Relaxed structures: C2/m BiSe2(100) on Fd-3m Ge(100)

1 cell of BiSe2(100) on 3 of Ge(100), with [010] along [011]; the film is strained by −1.1% and −3.9% in the plane and +1.8% along its normal. The learned potential PET-MAD placed the film on the substrate, for up to three pairs of terminations. DFT then relaxed up to 6 Å on each side of the interface, with the rest of the substrate held and the rest of the film rigid, and the same atoms of each slab alone.

The interface (16 Bi, 48 Ge, 6 H and 32 Se atoms), relaxed in r2SCAN+rVV10:
102
Lattice="4.0008 0 0 0 12.0024 0 0 0 64" pbc="T T F"
H 1.194 2.016 6.809
H 2.812 2.007 6.814
H 1.194 6.016 6.809
H 2.812 6.008 6.814
H 1.194 10.017 6.809
H 2.812 10.009 6.814
Ge 0.005 2.009 7.753
Ge 0.005 6.01 7.753
Ge 0.005 10.011 7.753
Ge 0.003 0.008 9.131
Ge 0.003 4.009 9.131
Ge 0.003 8.01 9.131
Ge 2.004 0.005 10.54
Ge 2.004 4.005 10.54
Ge 2.004 8.006 10.54
Ge 2.001 2.004 11.961
Ge 2.001 6.005 11.961
Ge 2.001 10.006 11.961
Ge 0 2 13.377
Ge 0 6.001 13.377
Ge 0 10.002 13.377
Ge 0 0 14.792
Ge 0 4.001 14.792
Ge 0 8.002 14.792
Ge 2 0 16.206
Ge 2 4.001 16.206
Ge 2 8.002 16.206
Ge 2 2 17.621
Ge 2 6.001 17.621
Ge 2 10.002 17.621
Ge 0 2 19.035
Ge 0 6.001 19.035
Ge 0 10.002 19.035
Ge 0 0 20.45
Ge 0 4.001 20.45
Ge 0 8.002 20.45
Ge 2 0 21.864
Ge 2 4.001 21.864
Ge 2 8.002 21.864
Ge 2 2 23.279
Ge 2 6.001 23.279
Ge 2 10.002 23.279
Ge 0 1.994 24.706
Ge 0 5.998 24.696
Ge 0 9.948 24.695
Ge 4 4.003 26.124
Ge 4 11.956 26.086
Ge 4 7.971 26.159
Ge 2 4.117 27.544
Ge 2 11.933 27.502
Ge 2 7.863 27.586
Ge 1.999 2.013 28.761
Ge 2 9.917 28.921
Ge 1.997 5.955 29.145
Se 4 1.69 30.207
Se 4 9.848 30.389
Bi 3.997 6.266 30.964
Se 1.998 1.229 32.75
Bi 3.998 3.508 32.692
Se 1.998 7.777 33.309
Se 1.997 5.59 34.188
Se 1.997 0.168 34.86
Bi 3.997 9.983 35.226
Se 3.999 2.935 35.862
Bi 3.997 5.587 36.473
Se 1.996 8.425 36.671
Se 3.997 11.424 37.661
Bi 1.998 2.255 37.862
Se 1.997 4.902 38.471
Bi 1.996 9.789 39.058
Se 3.999 7.708 39.411
Se 4 2.489 40.072
Se 3.994 0.326 41.038
Se 3.994 7.106 41.694
Bi 1.996 5.027 42.045
Se 1.997 9.911 42.639
Bi 1.997 0.555 43.249
Se 3.997 3.393 43.447
Se 1.996 6.392 44.437
Bi 3.999 9.225 44.638
Se 3.998 11.872 45.247
Bi 3.997 4.757 45.834
Se 1.999 2.676 46.187
Se 2 9.459 46.848
Se 1.994 7.296 47.814
Se 1.994 2.074 48.469
Bi 3.996 11.998 48.821
Se 3.998 4.879 49.415
Bi 3.997 7.525 50.025
Se 1.996 10.363 50.222
Se 3.997 1.36 51.213
Bi 1.998 4.193 51.414
Se 1.947 6.859 51.999
Bi 1.995 11.663 52.626
Se 3.994 9.604 53.123
Se 0.039 4.434 53.588
Se 3.233 2.416 54.532
Se 0.03 8.68 55.313
Bi 2.064 6.471 55.406
Se 2.018 0.409 56.926
Bi 0.006 2.241 57.089
Se 0.051 5.849 57.234

The strained slab of C2/m BiSe2(100) alone (16 Bi and 32 Se atoms), relaxed in r2SCAN+rVV10:
48
Lattice="4.0008 0 0 0 12.0024 0 0 0 40.32" pbc="T T F"
Se 1.911 3.693 6.872
Bi 1.926 7.344 7.045
Se 3.919 9.175 7.268
Bi 3.891 3.045 8.686
Se 1.943 0.815 8.763
Se 2.785 7.078 9.559
Se 1.961 5.061 10.509
Se 1.99 11.931 10.967
Bi 3.986 9.865 11.474
Se 0.027 2.656 12.114
Bi 3.987 5.33 12.689
Se 1.986 8.168 12.887
Se 3.986 11.167 13.877
Bi 1.988 1.998 14.078
Se 1.987 4.644 14.687
Bi 1.986 9.532 15.274
Se 3.989 7.451 15.627
Se 3.99 2.232 16.288
Se 3.984 0.069 17.255
Se 3.984 6.848 17.91
Bi 1.986 4.77 18.261
Se 1.987 9.654 18.855
Bi 1.987 0.297 19.465
Se 3.986 3.136 19.663
Se 1.986 6.134 20.653
Bi 3.988 8.968 20.854
Se 3.987 11.614 21.463
Bi 3.986 4.5 22.05
Se 1.988 2.418 22.403
Se 1.989 9.202 23.064
Se 1.984 7.039 24.03
Se 1.984 1.816 24.685
Bi 3.986 11.74 25.037
Se 3.987 4.622 25.631
Bi 3.987 7.268 26.241
Se 1.986 10.106 26.439
Se 3.986 1.102 27.429
Bi 1.988 3.936 27.63
Se 1.937 6.601 28.215
Bi 1.984 11.405 28.842
Se 3.983 9.347 29.339
Se 0.028 4.177 29.804
Se 3.223 2.159 30.748
Se 0.02 8.423 31.529
Bi 2.054 6.213 31.622
Se 2.008 0.152 33.142
Bi 3.996 1.983 33.305
Se 0.041 5.592 33.45
